Relaxed structures: P-4m2 CdZnTe2(100) [zincblende (110)] on Fm-3m CsH(100)

2 cells of CdZnTe2(100) on 3 of CsH(100), with [010] along [011]; the film is strained by +5.0% and +0.8% in the plane and −2.4% along its normal. The learned potential PET-MAD placed the film on the substrate, for up to three pairs of terminations. DFT then relaxed up to 6 Å on each side of the interface, with the rest of the substrate held and the rest of the film rigid, and the same atoms of each slab alone.

The interface (10 Cd, 18 Cs, 18 H, 20 Te and 10 Zn atoms), relaxed in r2SCAN+rVV10:
76
Lattice="4.4652 0 0 0 13.3955 0 0 0 51.84" pbc="T T F"
Cs 2.232 2.231 6.67
H 4.46 4.459 6.735
Cs 2.232 6.696 6.67
H 4.46 8.924 6.735
Cs 2.232 11.161 6.67
H 4.46 13.389 6.735
Cs 0.012 0.009 9.825
H 2.224 2.231 9.811
Cs 0.012 4.474 9.825
H 2.224 6.696 9.811
Cs 0.012 8.939 9.825
H 2.224 11.161 9.811
H 0 0 12.991
Cs 2.233 2.233 12.991
H 0 4.465 12.991
Cs 2.233 6.698 12.991
H 0 8.93 12.991
Cs 2.233 11.163 12.991
Cs 0 0 16.148
H 2.233 2.233 16.148
Cs 0 4.465 16.148
H 2.233 6.698 16.148
Cs 0 8.93 16.148
H 2.233 11.163 16.148
H 0.02 0.182 19.153
Cs 2.254 2.194 19.175
Cs 2.302 6.659 19.215
H 0.066 8.824 19.308
H 0.051 4.393 19.461
Cs 2.313 11.27 19.529
H 0.317 11.42 21.961
H 2.494 6.558 22.265
Cs 0.26 8.597 22.374
Cs 0.271 4.598 22.628
Cs 2.568 12.831 23.358
H 0.329 1.06 24.143
Zn 0.324 1.831 25.537
Te 2.554 3.3 25.517
Te 2.559 9.748 25.598
Zn 0.327 8.637 26.409
Te 0.337 0.076 27.677
Cd 2.569 4.854 27.787
Cd 2.57 11.723 27.764
Te 0.336 6.627 27.984
Zn 0.342 1.545 29.927
Te 2.574 9.843 29.931
Te 2.575 3.06 29.978
Zn 0.342 8.334 30.042
Te 0.342 0.014 32.133
Cd 2.575 4.935 32.133
Te 0.342 6.712 32.133
Cd 2.575 11.633 32.133
Zn 0.343 1.579 34.296
Te 2.575 3.092 34.296
Zn 0.343 8.277 34.296
Te 2.575 9.79 34.296
Te 0.342 0.014 36.458
Cd 2.575 4.935 36.458
Te 0.342 6.712 36.458
Cd 2.575 11.633 36.458
Zn 0.343 1.579 38.621
Te 2.575 3.092 38.621
Zn 0.343 8.277 38.621
Te 2.575 9.79 38.621
Te 0.342 0.014 40.783
Cd 2.575 4.935 40.783
Te 0.342 6.712 40.783
Cd 2.575 11.633 40.783
Zn 0.339 1.56 42.988
Te 2.569 3.077 42.953
Zn 0.339 8.258 42.988
Te 2.569 9.775 42.953
Cd 2.567 5.398 44.483
Cd 2.567 12.095 44.483
Te 0.335 0.154 45.199
Te 0.335 6.852 45.199

The strained slab of P-4m2 CdZnTe2(100) [zincblende (110)] alone (10 Cd, 20 Te and 10 Zn atoms), relaxed in r2SCAN+rVV10:
40
Lattice="4.4652 0 0 0 13.3955 0 0 0 33.6" pbc="T T F"
Te 2.579 3.16 6.94
Te 2.579 9.857 6.941
Zn 0.345 2.031 7.717
Zn 0.345 8.728 7.718
Cd 2.585 4.909 9.164
Cd 2.585 11.607 9.164
Te 0.349 6.68 9.333
Te 0.349 13.377 9.332
Te 2.581 3.107 11.407
Te 2.581 9.805 11.407
Zn 0.35 1.594 11.471
Zn 0.35 8.292 11.471
Te 0.353 0.002 13.594
Cd 2.586 4.924 13.593
Te 0.353 6.7 13.594
Cd 2.586 11.621 13.593
Zn 0.355 1.568 15.757
Te 2.586 3.081 15.757
Zn 0.355 8.266 15.757
Te 2.586 9.779 15.757
Te 0.353 0.002 17.919
Cd 2.586 4.924 17.919
Te 0.353 6.7 17.919
Cd 2.586 11.621 17.919
Zn 0.355 1.568 20.082
Te 2.586 3.081 20.082
Zn 0.355 8.266 20.082
Te 2.586 9.779 20.082
Te 0.353 0.002 22.244
Cd 2.586 4.924 22.244
Te 0.353 6.7 22.244
Cd 2.586 11.621 22.244
Zn 0.35 1.549 24.449
Te 2.58 3.066 24.414
Zn 0.35 8.247 24.449
Te 2.58 9.763 24.414
Cd 2.578 5.386 25.943
Cd 2.578 12.084 25.943
Te 0.346 0.143 26.66
Te 0.346 6.841 26.66

The interface (10 Cd, 18 Cs, 18 H, 20 Te and 10 Zn atoms), relaxed in r2SCAN+rVV10:
76
Lattice="4.4652 0 0 0 13.3955 0 0 0 51.84" pbc="T T F"
Cs 2.232 2.231 6.537
Cs 2.232 6.696 6.537
Cs 2.232 11.161 6.537
H 4.46 4.459 6.602
H 4.46 8.924 6.602
H 4.46 13.389 6.602
Cs 0.012 0.009 9.692
H 2.224 2.231 9.678
Cs 0.012 4.474 9.692
H 2.224 6.696 9.678
Cs 0.012 8.939 9.692
H 2.224 11.161 9.678
H 0 0 12.857
Cs 2.233 2.233 12.857
H 0 4.465 12.857
Cs 2.233 6.698 12.857
H 0 8.93 12.857
Cs 2.233 11.163 12.857
Cs 0 0 16.015
H 2.233 2.233 16.015
Cs 0 4.465 16.015
H 2.233 6.698 16.015
Cs 0 8.93 16.015
H 2.233 11.163 16.015
Cs 2.22 2.218 19.122
Cs 2.161 6.753 19.146
H 4.408 8.951 19.133
Cs 2.193 11.209 19.145
H 4.462 0.126 19.232
H 4.418 4.4 19.309
H 2.473 11.246 22.023
H 1.814 6.801 22.087
Cs 4.29 8.987 22.363
Cs 3.831 4.824 22.537
Cs 0.387 13.057 22.844
H 2.963 1.645 23.827
Cd 3.163 2.262 25.516
Te 0.954 3.986 25.726
Te 1.092 10.589 25.699
Cd 3.33 9.174 26.497
Te 3.264 0.318 27.685
Zn 1.038 12.225 27.836
Zn 0.962 5.339 27.911
Te 3.208 6.872 27.951
Cd 3.258 2.046 29.951
Te 1.004 10.609 30
Te 1.021 3.82 30.076
Cd 3.232 8.824 30.064
Te 3.245 0.26 32.181
Zn 1.014 5.445 32.182
Te 3.245 6.958 32.181
Zn 1.014 12.143 32.182
Cd 3.245 2.103 34.343
Te 1.012 3.88 34.344
Cd 3.245 8.801 34.343
Te 1.012 10.577 34.344
Te 3.245 0.26 36.507
Zn 1.014 5.445 36.507
Te 3.245 6.958 36.507
Zn 1.014 12.143 36.507
Cd 3.245 2.103 38.668
Te 1.012 3.88 38.669
Cd 3.245 8.801 38.668
Te 1.012 10.577 38.669
Te 3.245 0.26 40.832
Zn 1.014 5.445 40.832
Te 3.245 6.958 40.832
Zn 1.014 12.143 40.832
Te 1.013 3.824 42.95
Te 1.013 10.522 42.95
Cd 3.248 2.044 43.081
Cd 3.248 8.741 43.081
Zn 1.009 5.879 44.556
Zn 1.009 12.577 44.556
Te 3.243 0.312 45.323
Te 3.243 7.01 45.323

The strained slab of P-4m2 CdZnTe2(100) [zincblende (110)] alone (10 Cd, 20 Te and 10 Zn atoms), relaxed in r2SCAN+rVV10:
40
Lattice="4.4652 0 0 0 13.3955 0 0 0 33.6" pbc="T T F"
Te 1.007 4.02 6.942
Te 1.005 10.718 6.941
Cd 3.238 2.566 7.669
Cd 3.237 9.264 7.669
Zn 1.008 5.434 9.146
Zn 1.009 12.131 9.146
Te 3.239 0.249 9.2
Te 3.239 6.946 9.2
Te 1.012 3.873 11.346
Te 1.012 10.571 11.348
Cd 3.248 2.091 11.393
Cd 3.247 8.789 11.393
Te 3.245 0.229 13.517
Zn 1.013 5.413 13.517
Te 3.245 6.926 13.517
Zn 1.013 12.111 13.517
Cd 3.244 2.072 15.678
Te 1.011 3.848 15.679
Cd 3.244 8.769 15.678
Te 1.011 10.546 15.679
Te 3.245 0.229 17.842
Zn 1.013 5.413 17.842
Te 3.245 6.926 17.842
Zn 1.013 12.111 17.842
Cd 3.244 2.072 20.003
Te 1.011 3.848 20.004
Cd 3.244 8.769 20.003
Te 1.011 10.546 20.004
Te 3.245 0.229 22.167
Zn 1.013 5.413 22.167
Te 3.245 6.926 22.167
Zn 1.013 12.111 22.167
Te 1.012 3.792 24.285
Te 1.012 10.49 24.285
Cd 3.248 2.012 24.416
Cd 3.248 8.71 24.416
Zn 1.008 5.848 25.892
Zn 1.008 12.545 25.892
Te 3.242 0.281 26.659
Te 3.242 6.978 26.659
